Relaxed crystal structures

FeBO3 (Pnma), relaxed in r2SCAN+U:
{"group": "Pnma", "cell": {"a": 5.653, "b": 7.479, "c": 4.39}, "sites": [["B", "4c", 0.8696, 0.25, 0.5046], ["Fe", "4a", 0, 0, 0], ["O", "4c", 0.4626, 0.25, 0.708], ["O", "8d", 0.1854, 0.5926, 0.6443]]}

FeTiO3 (Pna21), relaxed in r2SCAN+U:
{"group": "Pna2_1", "cell": {"a": 5.235, "b": 5.158, "c": 7.575}, "sites": [["Fe", "4a", 0.0287, 0.0003, 0], ["Ti", "4a", 0.0101, 0.5021, 0.2724], ["O", "4a", 0.0535, 0.6188, 0.5463], ["O", "4a", 0.1434, 0.1664, 0.7388], ["O", "4a", 0.2352, 0.2052, 0.3643]]}
